Relaxed structures from a DFT study of Mn on Ga's site at the I2 stacking fault on (0001) in GaN (P63mc)

They can include metastable forms and reference structures, such as a clean host or a free molecule. Learned potentials proposed many of the starting structures, and made any amorphous part.

A guest at one site (Ga119MnN120, charge -1, net moment 5 μB), relaxed in r2SCAN:
240
Lattice="9.551 -5.5143 0 0 11.0286 0 -1.5918 -0.9191 25.9299" pbc="T T T"
Ga 3.183 0.007 0.005
Ga 1.597 2.754 0.005
Ga 4.77 2.754 0.005
N 4.775 -2.759 1.955
N 7.957 -2.756 1.955
N 0 0.001 1.954
N 3.183 -0.013 1.974
N 6.366 0.001 1.954
N 1.58 2.764 1.974
N 4.787 2.764 1.974
N 7.961 2.758 1.955
N -0.002 5.516 1.955
N 3.183 5.514 1.954
N 6.369 5.516 1.955
N 1.591 8.269 1.955
Ga 6.367 -3.676 2.586
Ga 1.591 -0.921 2.591
Ga 4.776 -0.921 2.591
Ga 7.957 -0.918 2.585
Ga -0.003 1.839 2.591
Ga 3.183 1.838 2.571
Ga 6.369 1.839 2.591
Ga 1.59 4.597 2.591
Ga 4.777 4.597 2.591
Ga 7.96 4.596 2.585
Ga 0 7.353 2.586
Ga 3.183 7.351 2.585
N 6.367 -3.676 4.545
N 1.589 -0.92 4.549
N 4.778 -0.92 4.549
N 7.959 -0.919 4.545
N -0.003 1.837 4.549
N 3.183 1.838 4.541
N 6.37 1.837 4.549
N 1.591 4.599 4.549
N 4.775 4.599 4.549
N 7.958 4.595 4.545
N 0 7.353 4.545
N 3.183 7.353 4.545
Ga 4.775 -2.758 5.18
Ga 7.958 -2.757 5.18
Ga -0.002 0 5.181
Ga 3.183 0.002 5.174
Ga 6.368 0 5.181
Ga 1.593 2.757 5.174
Ga 4.774 2.757 5.174
Ga 7.959 2.758 5.18
Ga -0.001 5.515 5.18
Ga 3.183 5.516 5.181
Ga 6.367 5.515 5.18
Ga 1.591 8.271 5.18
N 4.775 -2.758 7.136
N 7.958 -2.756 7.136
N -0.001 0 7.136
N 3.183 0 7.133
N 6.367 0 7.136
N 1.591 2.757 7.133
N 4.775 2.757 7.133
N 7.959 2.758 7.136
N -0.001 5.515 7.136
N 3.183 5.515 7.136
N 6.368 5.515 7.136
N 1.591 8.271 7.136
Ga 6.367 -3.676 7.772
Ga 1.592 -0.919 7.77
Ga 4.774 -0.919 7.77
Ga 7.959 -0.919 7.772
Ga 0 1.839 7.77
Ga 3.183 1.838 7.769
Ga 6.366 1.839 7.77
Ga 1.591 4.595 7.77
Ga 4.775 4.595 7.77
Ga 7.959 4.596 7.772
Ga -0.001 7.353 7.772
Ga 3.183 7.353 7.772
N 6.367 -3.676 9.725
N 1.591 -0.919 9.724
N 4.775 -0.919 9.724
N 7.959 -0.919 9.725
N 0 1.838 9.724
N 3.183 1.838 9.723
N 6.367 1.839 9.724
N 1.591 4.595 9.724
N 4.775 4.595 9.724
N 7.959 4.596 9.725
N 0 7.353 9.725
N 3.183 7.353 9.725
Ga 4.775 -2.757 10.363
Ga 7.959 -2.757 10.363
Ga 0 0 10.363
Ga 3.183 0.001 10.362
Ga 6.367 0 10.362
Ga 1.592 2.757 10.362
Ga 4.775 2.757 10.362
Ga 7.959 2.757 10.363
Ga 0 5.514 10.363
Ga 3.183 5.514 10.362
Ga 6.367 5.515 10.363
Ga 1.591 8.272 10.363
N 4.775 -2.757 12.315
N 7.959 -2.757 12.315
N 0 0 12.315
N 3.183 0 12.315
N 6.367 0 12.314
N 1.591 2.757 12.315
N 4.775 2.757 12.314
N 7.959 2.757 12.315
N 0 5.514 12.315
N 3.183 5.514 12.314
N 6.367 5.515 12.315
N 1.591 8.272 12.315
Ga 7.959 -4.595 12.96
Ga 3.183 -1.838 12.96
Ga 6.367 -1.838 12.959
Ga 1.591 0.919 12.96
Ga 4.775 0.919 12.96
Ga 7.959 0.919 12.959
Ga -0.001 3.676 12.96
Ga 3.183 3.676 12.96
Ga 6.367 3.676 12.959
Ga 1.591 6.434 12.959
Ga 4.775 6.434 12.959
Ga 0 9.191 12.96
N 7.959 -4.595 14.908
N 3.183 -1.838 14.908
N 6.367 -1.838 14.907
N 1.591 0.919 14.908
N 4.775 0.92 14.908
N 7.959 0.919 14.908
N -0.001 3.676 14.908
N 3.183 3.676 14.908
N 6.366 3.676 14.907
N 1.591 6.434 14.907
N 4.775 6.434 14.908
N 0 9.191 14.908
Ga 6.366 -3.676 15.558
Ga 1.591 -0.918 15.559
Ga 4.776 -0.919 15.557
Ga 7.958 -0.919 15.558
Ga 0 1.838 15.56
Ga 3.183 1.838 15.559
Ga 6.367 1.839 15.558
Ga 1.591 4.596 15.557
Ga 4.775 4.596 15.558
Ga 7.958 4.595 15.557
Ga 0 7.352 15.558
Ga 3.183 7.352 15.558
N 6.365 -3.675 17.502
N 1.591 -0.919 17.503
N 4.777 -0.92 17.499
N 7.957 -0.918 17.502
N -0.001 1.838 17.503
N 3.183 1.838 17.503
N 6.368 1.839 17.501
N 1.591 4.598 17.499
N 4.777 4.596 17.502
N 7.957 4.594 17.499
N 0 7.351 17.502
N 3.183 7.351 17.502
Ga 7.957 -4.596 18.151
Ga 3.185 -1.839 18.151
Ga 6.367 -1.838 18.155
Ga 1.591 0.919 18.161
Ga 4.777 0.918 18.151
Ga 7.959 0.919 18.154
Ga 0 3.678 18.151
Ga 3.183 3.678 18.151
Ga 6.367 3.676 18.155
Ga 1.591 6.434 18.155
Ga 4.775 6.434 18.154
Ga -0.002 9.19 18.151
N 7.952 -4.6 20.088
N 3.191 -1.842 20.088
N 6.37 -1.839 20.1
N 1.591 0.919 20.101
N 4.782 0.914 20.088
N 7.959 0.919 20.097
N 0 3.685 20.088
N 3.183 3.685 20.088
N 6.364 3.675 20.1
N 1.591 6.436 20.1
N 4.775 6.433 20.097
N -0.008 9.187 20.088
Ga 4.774 -0.918 20.747
Ga 1.591 4.594 20.747
Ga 7.96 4.596 20.747
Ga 6.368 -3.678 20.75
Ga 1.591 -0.929 20.753
Ga 7.961 -0.919 20.75
Ga -0.009 1.843 20.752
Ga 3.192 1.843 20.752
Ga 6.366 1.836 20.75
Ga 4.773 4.595 20.75
Ga -0.002 7.354 20.75
Ga 3.185 7.354 20.75
N 6.348 -3.673 22.697
N 1.591 -1.026 22.657
N 4.774 -0.919 22.695
N 7.947 -0.904 22.697
N 6.386 1.841 22.697
N -0.094 1.892 22.657
N 3.276 1.892 22.657
N 1.591 4.594 22.695
N 4.787 4.61 22.697
N 7.96 4.596 22.695
N -0.007 7.335 22.697
N 3.19 7.335 22.697
Ga 7.959 -4.584 23.329
Ga 3.173 -1.843 23.329
Ga 6.365 -1.837 23.331
Mn 1.591 0.919 23.345
Ga 4.775 0.93 23.329
Ga 7.959 0.919 23.339
Ga -0.01 3.67 23.329
Ga 3.193 3.67 23.329
Ga 6.369 3.678 23.331
Ga 1.592 6.431 23.331
Ga 4.775 6.433 23.339
Ga 0.01 9.186 23.329
N 7.956 -4.593 25.292
N 3.183 -1.842 25.292
N 6.366 -1.837 25.291
N 4.778 0.921 25.292
N 7.959 0.919 25.296
N -0.004 3.678 25.292
N 3.187 3.678 25.292
N 6.368 3.677 25.291
N 1.591 6.432 25.291
N 4.775 6.433 25.296
N 0 9.187 25.292
N 1.592 0.919 25.41
Ga 3.182 -3.675 25.924
Ga 6.368 -3.676 25.924
Ga -1.588 -0.916 25.921
Ga 4.771 -0.916 25.921
Ga 6.366 1.838 25.924
Ga -1.592 4.594 25.924
Ga 1.591 4.59 25.921
Ga 4.775 4.594 25.924
Ga 0 7.353 25.924

A guest at one site (Ga119MnN120, charge -1, net moment 5 μB), relaxed in r2SCAN:
240
Lattice="9.551 -5.5143 0 0 11.0286 0 -1.5918 -0.9191 25.9299" pbc="T T T"
N 4.776 -2.757 1.944
N 7.96 -2.757 1.944
N 0.001 0 1.944
N 3.184 0 1.944
N 6.368 0 1.944
N 1.593 2.757 1.944
N 4.776 2.757 1.943
N 7.96 2.757 1.944
N 0.001 5.515 1.944
N 3.184 5.514 1.944
N 6.368 5.514 1.944
N 1.592 8.272 1.944
Ga 6.368 -3.676 2.588
Ga 1.593 -0.919 2.589
Ga 4.776 -0.919 2.589
Ga 7.96 -0.919 2.588
Ga 0.001 1.838 2.589
Ga 3.184 1.838 2.588
Ga 6.368 1.838 2.588
Ga 1.593 4.595 2.589
Ga 4.776 4.595 2.588
Ga 7.96 4.596 2.589
Ga 0.001 7.353 2.588
Ga 3.184 7.353 2.588
N 6.369 -3.676 4.534
N 1.593 -0.919 4.535
N 4.777 -0.919 4.536
N 7.96 -0.919 4.534
N 0.001 1.838 4.535
N 3.184 1.838 4.535
N 6.367 1.838 4.534
N 1.593 4.596 4.536
N 4.776 4.595 4.534
N 7.96 4.595 4.536
N 0.001 7.353 4.534
N 3.184 7.353 4.534
Ga 4.777 -2.758 5.182
Ga 7.96 -2.757 5.184
Ga 0.001 0 5.184
Ga 3.184 0 5.184
Ga 6.369 0.001 5.182
Ga 1.593 2.757 5.184
Ga 4.776 2.757 5.184
Ga 7.96 2.756 5.182
Ga 0 5.515 5.182
Ga 3.185 5.515 5.182
Ga 6.367 5.515 5.182
Ga 1.593 8.272 5.184
N 4.777 -2.76 7.125
N 7.96 -2.757 7.128
N 0 0 7.127
N 3.185 0 7.127
N 6.371 0.001 7.125
N 1.592 2.758 7.127
N 4.776 2.757 7.128
N 7.959 2.755 7.125
N -0.001 5.517 7.125
N 3.186 5.517 7.125
N 6.365 5.515 7.125
N 1.592 8.272 7.128
Ga 6.369 -3.677 7.78
Ga 1.593 -0.918 7.782
Ga 4.78 -0.921 7.773
Ga 7.961 -0.919 7.78
Ga 0.002 1.838 7.782
Ga 3.183 1.838 7.782
Ga 6.367 1.837 7.78
Ga 1.593 4.6 7.773
Ga 4.775 4.595 7.78
Ga 7.956 4.593 7.773
Ga 0 7.354 7.78
Ga 3.185 7.354 7.78
N 6.371 -3.679 9.724
N 1.593 -0.918 9.721
N 4.789 -0.926 9.707
N 7.964 -0.919 9.724
N 0.002 1.838 9.721
N 3.184 1.838 9.721
N 6.365 1.835 9.724
N 1.593 4.61 9.707
N 4.772 4.595 9.724
N 7.948 4.588 9.707
N -0.001 7.357 9.724
N 3.186 7.357 9.724
Ga 4.78 -2.755 10.372
Ga 7.965 -2.76 10.373
Ga -0.007 -0.004 10.377
Ga 3.192 -0.004 10.377
Ga 6.368 -0.004 10.372
Ga 1.592 2.767 10.377
Ga 4.771 2.754 10.373
Ga 7.956 2.759 10.372
Ga 0.004 5.517 10.372
Ga 3.181 5.517 10.372
Ga 6.368 5.51 10.372
Ga 1.592 8.278 10.373
N 4.789 -2.77 12.321
N 7.96 -2.757 12.322
N -0.086 -0.05 12.285
N 3.271 -0.05 12.285
N 6.385 -0.004 12.321
N 7.947 2.745 12.321
N 4.776 2.757 12.322
N 1.593 2.857 12.285
N -0.004 5.532 12.321
N 3.189 5.532 12.321
N 6.351 5.51 12.321
N 1.593 8.272 12.322
Ga 7.961 -4.605 12.955
Ga 3.193 -1.832 12.955
Ga 6.371 -1.839 12.959
Mn 1.593 0.919 12.969
Ga 4.775 0.909 12.955
Ga 7.96 0.919 12.962
Ga 0.01 3.681 12.955
Ga 3.175 3.681 12.955
Ga 6.365 3.675 12.959
Ga 1.592 6.437 12.959
Ga 4.776 6.434 12.962
Ga -0.008 9.197 12.955
N 7.957 -4.593 14.92
N 3.185 -1.842 14.92
N 6.367 -1.837 14.92
N 4.78 0.921 14.92
N 7.96 0.919 14.922
N -0.002 3.679 14.92
N 3.187 3.679 14.92
N 6.369 3.677 14.92
N 1.593 6.432 14.92
N 4.776 6.434 14.922
N 0 9.187 14.92
N 1.593 0.919 15.038
Ga 6.369 -3.676 15.554
Ga 1.593 -0.912 15.562
Ga 4.772 -0.916 15.553
Ga 7.961 -0.92 15.554
Ga 0.006 1.835 15.562
Ga 3.179 1.835 15.562
Ga 6.367 1.838 15.554
Ga 1.593 4.59 15.553
Ga 4.775 4.594 15.554
Ga 7.964 4.598 15.553
Ga 0.001 7.354 15.554
Ga 3.184 7.354 15.554
N 6.366 -3.675 17.515
N 1.593 -0.932 17.533
N 4.776 -0.919 17.515
N 7.958 -0.917 17.515
N -0.011 1.845 17.533
N 3.196 1.845 17.533
N 6.37 1.839 17.515
N 1.593 4.595 17.515
N 4.778 4.597 17.515
N 7.961 4.596 17.515
N 0 7.35 17.515
N 3.185 7.35 17.515
Ga 6.367 -1.837 18.145
Ga 1.593 0.919 18.13
Ga 7.96 0.919 18.146
Ga 6.369 3.677 18.145
Ga 1.593 6.432 18.145
Ga 4.776 6.434 18.146
Ga 7.958 -4.594 18.15
Ga 3.185 -1.84 18.15
Ga 4.779 0.92 18.15
Ga -0.001 3.678 18.15
Ga 3.186 3.678 18.15
Ga 0 9.188 18.15
N 7.957 -4.597 20.109
N 3.187 -1.839 20.109
N 6.369 -1.838 20.105
N 1.593 0.919 20.1
N 4.779 0.918 20.109
N 7.96 0.919 20.105
N 0.001 3.68 20.109
N 3.184 3.68 20.109
N 6.367 3.676 20.105
N 1.593 6.434 20.105
N 4.776 6.434 20.105
N -0.002 9.189 20.109
Ga 6.368 -3.676 20.739
Ga 1.593 -0.917 20.734
Ga 4.777 -0.919 20.74
Ga 7.96 -0.918 20.739
Ga 0.002 1.838 20.734
Ga 3.183 1.838 20.734
Ga 6.369 1.838 20.739
Ga 1.593 4.597 20.74
Ga 4.777 4.596 20.739
Ga 7.959 4.595 20.74
Ga 0.001 7.352 20.739
Ga 3.185 7.352 20.739
N 6.368 -3.676 22.696
N 1.593 -0.919 22.693
N 4.777 -0.919 22.696
N 7.959 -0.919 22.696
N 0.001 1.838 22.693
N 3.184 1.838 22.693
N 6.369 1.839 22.696
N 1.593 4.596 22.696
N 4.777 4.596 22.696
N 7.959 4.595 22.696
N 0.001 7.352 22.696
N 3.184 7.352 22.696
Ga 7.96 -4.595 23.33
Ga 3.184 -1.838 23.33
Ga 6.368 -1.838 23.332
Ga 1.593 0.919 23.329
Ga 4.776 0.92 23.33
Ga 7.96 0.919 23.332
Ga 0.001 3.676 23.33
Ga 3.185 3.676 23.33
Ga 6.368 3.677 23.332
Ga 1.593 6.433 23.332
Ga 4.776 6.434 23.332
Ga 0.001 9.191 23.33
N 7.96 -4.595 25.284
N 3.184 -1.838 25.284
N 6.368 -1.838 25.285
N 1.592 0.919 25.283
N 4.776 0.919 25.284
N 7.96 0.919 25.285
N 0.001 3.676 25.284
N 3.184 3.676 25.284
N 6.368 3.676 25.285
N 1.593 6.434 25.285
N 4.776 6.434 25.285
N 0.001 9.191 25.284
Ga 3.184 -3.676 25.924
Ga 6.368 -3.676 25.924
Ga -1.591 -0.919 25.924
Ga 1.593 -0.919 25.924
Ga 4.776 -0.919 25.924
Ga 0.001 1.838 25.924
Ga 3.184 1.838 25.923
Ga 6.368 1.838 25.924
Ga -1.591 4.595 25.924
Ga 1.592 4.595 25.924
Ga 4.776 4.595 25.924
Ga 0.001 7.353 25.924

A guest at one site (Ga119MnN120, charge -1, net moment 5 μB), relaxed in r2SCAN:
240
Lattice="9.551 -5.5143 0 0 11.0286 0 -1.5918 -0.9191 25.9299" pbc="T T T"
N 4.775 -2.757 1.941
N 7.959 -2.757 1.943
N 0 0 1.943
N 3.184 0 1.943
N 6.367 0 1.942
N 1.592 2.757 1.943
N 4.776 2.757 1.941
N 7.959 2.757 1.943
N 0 5.514 1.941
N 3.184 5.514 1.942
N 6.367 5.514 1.943
N 1.592 8.271 1.943
Ga 6.367 -3.676 2.589
Ga 1.591 -0.919 2.592
Ga 4.776 -0.92 2.59
Ga 7.959 -0.919 2.59
Ga 0 1.837 2.592
Ga 3.184 1.838 2.589
Ga 6.367 1.838 2.59
Ga 1.592 4.596 2.59
Ga 4.775 4.595 2.59
Ga 7.96 4.595 2.592
Ga 0 7.351 2.589
Ga 3.184 7.352 2.59
N 6.366 -3.675 4.532
N 1.592 -0.919 4.535
N 4.777 -0.92 4.534
N 7.96 -0.917 4.534
N 0 1.838 4.535
N 3.186 1.839 4.532
N 6.366 1.837 4.534
N 1.592 4.597 4.534
N 4.774 4.594 4.534
N 7.959 4.595 4.535
N 0 7.35 4.532
N 3.185 7.352 4.534
Ga 4.775 -2.757 5.188
Ga 7.957 -2.757 5.183
Ga 0 0 5.194
Ga 3.185 0.001 5.183
Ga 6.368 0 5.187
Ga 1.594 2.758 5.183
Ga 4.776 2.757 5.187
Ga 7.96 2.755 5.183
Ga 0 5.514 5.188
Ga 3.184 5.514 5.187
Ga 6.366 5.515 5.183
Ga 1.592 8.269 5.183
N 4.773 -2.756 7.132
N 7.952 -2.754 7.12
N 0 0 7.134
N 3.191 0.005 7.12
N 6.368 0 7.129
N 7.96 2.748 7.12
N 1.6 2.761 7.12
N 4.779 2.759 7.132
N 0 5.511 7.132
N 3.184 5.514 7.129
N 6.36 5.519 7.12
N 1.591 8.263 7.12
Ga 6.368 -3.677 7.778
Ga 1.601 -0.924 7.785
Ga 4.775 -0.917 7.783
Ga 7.958 -0.921 7.783
Ga 0 1.848 7.785
Ga 3.183 1.838 7.778
Ga 6.37 1.838 7.783
Ga 1.593 4.593 7.783
Ga 4.777 4.597 7.783
Ga 7.95 4.59 7.785
Ga 0 7.353 7.778
Ga 3.181 7.352 7.783
N 6.367 -3.676 9.727
N 1.683 -0.972 9.69
N 4.793 -0.921 9.73
N 7.952 -0.903 9.73
N 3.184 1.838 9.727
N 6.357 1.824 9.73
N 0 1.943 9.69
N 7.869 4.543 9.69
N 1.599 4.611 9.73
N 4.758 4.593 9.73
N 3.195 7.338 9.73
N 0 7.352 9.727
Ga 4.777 -2.758 10.362
Ga 7.968 -2.754 10.36
Mn 0 0 10.383
Ga 3.183 -0.009 10.36
Ga 6.368 0 10.37
Ga 1.584 2.76 10.36
Ga 4.775 2.756 10.362
Ga 7.953 2.762 10.36
Ga 0 5.515 10.362
Ga 3.184 5.514 10.37
Ga 6.369 5.505 10.36
Ga 1.599 8.277 10.36
N 4.774 -2.756 12.323
N 7.955 -2.756 12.326
N 3.187 0.002 12.326
N 6.367 0 12.33
N 1.596 2.758 12.326
N 4.777 2.758 12.323
N 7.96 2.753 12.326
N 0 5.512 12.323
N 3.184 5.514 12.33
N 6.364 5.517 12.326
N 1.591 8.267 12.326
N 0 0 12.447
Ga 7.966 -4.599 12.969
Ga 3.179 -1.836 12.955
Ga 6.367 -1.84 12.958
Ga 1.585 0.915 12.969
Ga 4.774 0.92 12.958
Ga 7.961 0.92 12.958
Ga 0 3.671 12.955
Ga 3.184 3.674 12.958
Ga 6.372 3.679 12.955
Ga 1.59 6.434 12.959
Ga 4.777 6.434 12.958
Ga 0 9.198 12.969
N 7.947 -4.588 14.942
N 3.182 -1.837 14.92
N 6.363 -1.837 14.922
N 1.604 0.926 14.942
N 4.778 0.922 14.922
N 7.96 0.915 14.922
N 0 3.674 14.92
N 3.187 3.677 14.922
N 6.369 3.677 14.92
N 1.591 6.429 14.922
N 4.773 6.436 14.922
N 0 9.176 14.942
Ga 6.362 -3.673 15.563
Ga 1.588 -0.917 15.556
Ga 4.773 -0.917 15.554
Ga 7.958 -0.923 15.554
Ga 0 1.834 15.556
Ga 3.188 1.841 15.563
Ga 6.37 1.839 15.554
Ga 1.592 4.592 15.554
Ga 4.778 4.597 15.554
Ga 7.962 4.597 15.556
Ga 0 7.346 15.563
Ga 3.18 7.353 15.554
N 6.363 -3.674 17.521
N 1.592 -0.92 17.517
N 4.774 -0.918 17.513
N 7.958 -0.921 17.513
N 0 1.839 17.517
N 3.188 1.84 17.521
N 6.369 1.838 17.513
N 1.592 4.594 17.513
N 4.776 4.596 17.513
N 7.958 4.595 17.517
N 0 7.347 17.521
N 3.182 7.352 17.513
Ga 7.958 -4.595 18.146
Ga 3.183 -1.838 18.147
Ga 6.366 -1.837 18.149
Ga 1.593 0.919 18.146
Ga 4.777 0.919 18.149
Ga 7.958 0.917 18.149
Ga 0 3.675 18.147
Ga 3.185 3.677 18.149
Ga 6.368 3.676 18.147
Ga 1.592 6.431 18.149
Ga 4.773 6.434 18.149
Ga 0 9.189 18.146
N 7.959 -4.595 20.103
N 3.184 -1.839 20.104
N 6.367 -1.837 20.104
N 1.592 0.919 20.103
N 4.776 0.919 20.104
N 7.958 0.918 20.104
N 0 3.677 20.104
N 3.184 3.677 20.104
N 6.367 3.676 20.104
N 1.592 6.433 20.104
N 4.775 6.433 20.104
N 0 9.19 20.103
Ga 6.367 -3.676 20.739
Ga 1.592 -0.919 20.739
Ga 4.775 -0.919 20.74
Ga 7.959 -0.919 20.741
Ga 0 1.838 20.738
Ga 3.184 1.838 20.739
Ga 6.367 1.838 20.741
Ga 1.592 4.595 20.74
Ga 4.776 4.595 20.741
Ga 7.959 4.595 20.739
Ga 0 7.352 20.739
Ga 3.183 7.352 20.741
N 6.367 -3.676 22.692
N 1.592 -0.919 22.692
N 4.775 -0.919 22.693
N 7.959 -0.919 22.693
N 0 1.838 22.692
N 3.184 1.838 22.692
N 6.367 1.838 22.693
N 1.592 4.595 22.693
N 4.776 4.595 22.693
N 7.959 4.595 22.692
N 0 7.352 22.692
N 3.184 7.352 22.693
Ga 7.959 -4.595 23.332
Ga 3.183 -1.838 23.333
Ga 6.367 -1.839 23.332
Ga 1.592 0.919 23.332
Ga 4.775 0.919 23.332
Ga 7.959 0.919 23.333
Ga 0 3.676 23.332
Ga 3.184 3.676 23.332
Ga 6.368 3.676 23.333
Ga 1.591 6.433 23.332
Ga 4.776 6.433 23.333
Ga 0 9.19 23.332
N 7.959 -4.595 25.282
N 3.184 -1.838 25.282
N 6.367 -1.838 25.282
N 1.592 0.919 25.282
N 4.776 0.919 25.282
N 7.959 0.919 25.282
N 0 3.676 25.282
N 3.184 3.676 25.282
N 6.367 3.676 25.282
N 1.592 6.433 25.282
N 4.776 6.433 25.282
N 0 9.19 25.282
Ga 3.183 -3.676 25.925
Ga 6.368 -3.676 25.926
Ga -1.592 -0.919 25.926
Ga 1.592 -0.919 25.926
Ga 4.775 -0.919 25.926
Ga 0 1.838 25.926
Ga 3.184 1.838 25.925
Ga 6.367 1.838 25.926
Ga -1.592 4.595 25.925
Ga 1.592 4.595 25.926
Ga 4.776 4.595 25.926
Ga 0 7.352 25.926
